Relaxed surfaces of Nb2TiCu (P4/nmm)

Miller indices refer to the conventional cell with roughly a = 3.2 Å, c = 12.4 Å. A slab's termination, or an adsorbate's site, needn't be the most stable one. Unless it was free, the lattice is the bulk crystal's, which may come from another functional.

A (001) slab (2 Cu, 4 Nb and 2 Ti atoms), relaxed in r2SCAN:
8
Lattice="3.2347 0 0 0 3.2347 0 0 0 25.862" pbc="T T F"
Cu 2.426 2.426 7.487
Ti 0.809 0.809 8.836
Nb 2.426 2.426 10.428
Nb 0.809 0.809 12.065
Nb 2.426 2.426 13.797
Nb 0.809 0.809 15.434
Ti 2.426 2.426 17.026
Cu 0.809 0.809 18.375

A (110) slab (10 Cu, 20 Nb and 10 Ti atoms), relaxed in r2SCAN:
40
Lattice="4.5746 0 0 0 12.3352 0 0 0 23.9292" pbc="T T F"
Nb 0 0.884 7.375
Nb 2.287 2.451 7.443
Nb 0 9.884 7.443
Nb 2.287 11.451 7.375
Ti 0 4.124 7.53
Ti 2.287 8.212 7.53
Cu 2.287 5.506 7.578
Cu 0 6.829 7.578
Nb 2.287 0.839 9.638
Nb 0 2.495 9.647
Nb 2.287 9.84 9.647
Nb 0 11.497 9.638
Ti 2.287 4.116 9.703
Cu 0 5.524 9.735
Cu 2.287 6.811 9.735
Ti 0 8.219 9.703
Nb 0 0.833 11.965
Nb 2.287 2.457 11.965
Ti 0 4.11 11.965
Cu 2.287 5.53 11.965
Cu 0 6.805 11.965
Ti 2.287 8.225 11.965
Nb 0 9.878 11.965
Nb 2.287 11.502 11.965
Ti 2.287 4.116 14.227
Cu 0 5.524 14.194
Cu 2.287 6.811 14.194
Ti 0 8.219 14.227
Nb 2.287 0.839 14.291
Nb 0 2.495 14.283
Nb 2.287 9.84 14.283
Nb 0 11.497 14.291
Ti 0 4.124 16.399
Cu 2.287 5.506 16.352
Cu 0 6.829 16.352
Ti 2.287 8.212 16.399
Nb 2.287 2.451 16.486
Nb 0 9.884 16.486
Nb 0 0.884 16.554
Nb 2.287 11.451 16.554

A (104) slab (10 Cu, 20 Nb and 10 Ti atoms), relaxed in r2SCAN:
40
Lattice="3.2347 0 0 0 17.8766 0 0 0 24.1353" pbc="T T F"
Nb 0.809 6.346 7.509
Ti 2.426 3.948 7.609
Nb 2.426 8.603 7.6
Cu 0.809 1.548 7.695
Nb 0.809 10.933 7.674
Nb 2.426 13.114 7.72
Ti 0.809 15.305 7.919
Cu 2.426 17.452 7.914
Ti 2.426 1.521 9.682
Nb 0.809 3.888 9.707
Nb 2.426 6.238 9.765
Cu 0.809 17.198 9.803
Nb 0.809 8.554 9.887
Nb 2.426 10.847 9.947
Ti 0.809 13.111 10.033
Cu 2.426 15.203 9.984
Nb 0.809 1.479 11.941
Ti 2.426 17.039 11.903
Nb 2.426 3.817 11.974
Cu 0.809 14.926 11.994
Cu 2.426 12.949 12.142
Nb 0.809 6.182 12.161
Nb 2.426 8.52 12.195
Ti 0.809 10.837 12.232
Ti 2.426 14.765 14.103
Nb 2.426 1.445 14.249
Cu 0.809 12.673 14.151
Nb 0.809 17.029 14.188
Cu 2.426 10.677 14.332
Nb 0.809 3.761 14.37
Nb 2.426 6.111 14.428
Ti 0.809 8.478 14.453
Cu 0.809 10.424 16.222
Ti 2.426 12.571 16.216
Cu 2.426 8.451 16.44
Nb 0.809 14.762 16.415
Nb 0.809 1.397 16.536
Ti 0.809 6.052 16.526
Nb 2.426 16.943 16.461
Nb 2.426 3.653 16.627

A (103) slab (10 Cu, 20 Nb and 10 Ti atoms), relaxed in r2SCAN with the first 14 atoms held:
40
Lattice="3.2347 0 0 0 15.6948 0 0 0 27.0805" pbc="T T F"
Cu 0.809 2.84 11.567
Cu 2.426 0.855 12.064
Ti 0.809 14.456 12.475
Nb 2.426 12.158 12.725
Nb 0.809 9.867 12.98
Nb 2.426 7.523 13.194
Nb 0.809 5.231 13.448
Ti 2.426 2.933 13.699
Cu 0.809 0.84 14.11
Cu 2.426 14.55 14.606
Ti 0.809 12.456 15.017
Nb 2.426 10.158 15.267
Nb 0.809 7.867 15.522
Nb 2.426 5.523 15.736
Ti 0.809 2.532 7.605
Nb 2.426 0.388 7.674
Nb 0.809 13.905 7.912
Nb 2.426 11.63 8.139
Nb 0.809 9.383 8.361
Ti 2.426 7.007 8.762
Cu 0.809 4.709 9.154
Cu 2.426 2.781 9.595
Ti 0.809 0.702 9.967
Nb 2.426 14.155 10.193
Nb 0.809 11.888 10.427
Nb 2.426 9.578 10.607
Nb 0.809 7.249 10.872
Ti 2.426 4.926 11.173
Nb 0.809 3.234 15.985
Ti 2.426 0.975 16.229
Cu 0.809 14.59 16.613
Cu 2.426 12.623 17.06
Ti 0.809 10.393 17.435
Nb 2.426 8.083 17.838
Nb 0.809 5.787 18.004
Nb 2.426 3.47 18.241
Nb 0.809 1.305 18.516
Ti 2.426 14.806 18.653
Cu 0.809 12.686 18.914
Cu 2.426 10.801 19.356

A (111) slab (10 Cu, 20 Nb and 10 Ti atoms), relaxed in r2SCAN:
40
Lattice="4.5746 0 0 2.2873 12.5454 0 0 0 25.7964" pbc="T T F"
Cu 4.575 6.533 7.798
Ti 2.287 7.979 7.881
Nb 4.575 9.551 8.069
Nb 2.287 11.116 8.251
Nb 2.287 0.308 8.525
Nb 4.575 1.799 8.855
Ti 2.287 3.461 9.214
Cu 4.575 4.783 9.515
Cu 2.287 6.075 9.651
Ti 4.575 7.465 10.018
Nb 2.287 9.066 10.23
Nb 4.575 10.715 10.483
Nb 2.287 12.361 10.76
Nb 2.287 1.447 11.036
Ti 4.575 3.03 11.374
Cu 2.287 4.42 11.633
Cu 4.575 5.652 11.943
Ti 2.287 7.021 12.201
Nb 4.575 8.65 12.512
Nb 2.287 10.257 12.753
Nb 4.575 11.915 13.044
Nb 4.575 0.976 13.284
Ti 2.287 2.605 13.596
Cu 4.575 3.974 13.853
Cu 2.287 5.206 14.163
Ti 4.575 6.597 14.422
Nb 2.287 8.179 14.76
Nb 4.575 9.811 15.037
Nb 2.287 11.457 15.313
Nb 2.287 0.56 15.566
Ti 4.575 2.161 15.778
Cu 2.287 3.551 16.145
Cu 4.575 4.843 16.281
Ti 2.287 6.165 16.582
Nb 4.575 7.827 16.941
Nb 2.287 9.318 17.271
Nb 4.575 11.055 17.545
Nb 4.575 0.075 17.728
Ti 2.287 1.647 17.916
Cu 4.575 3.093 17.998
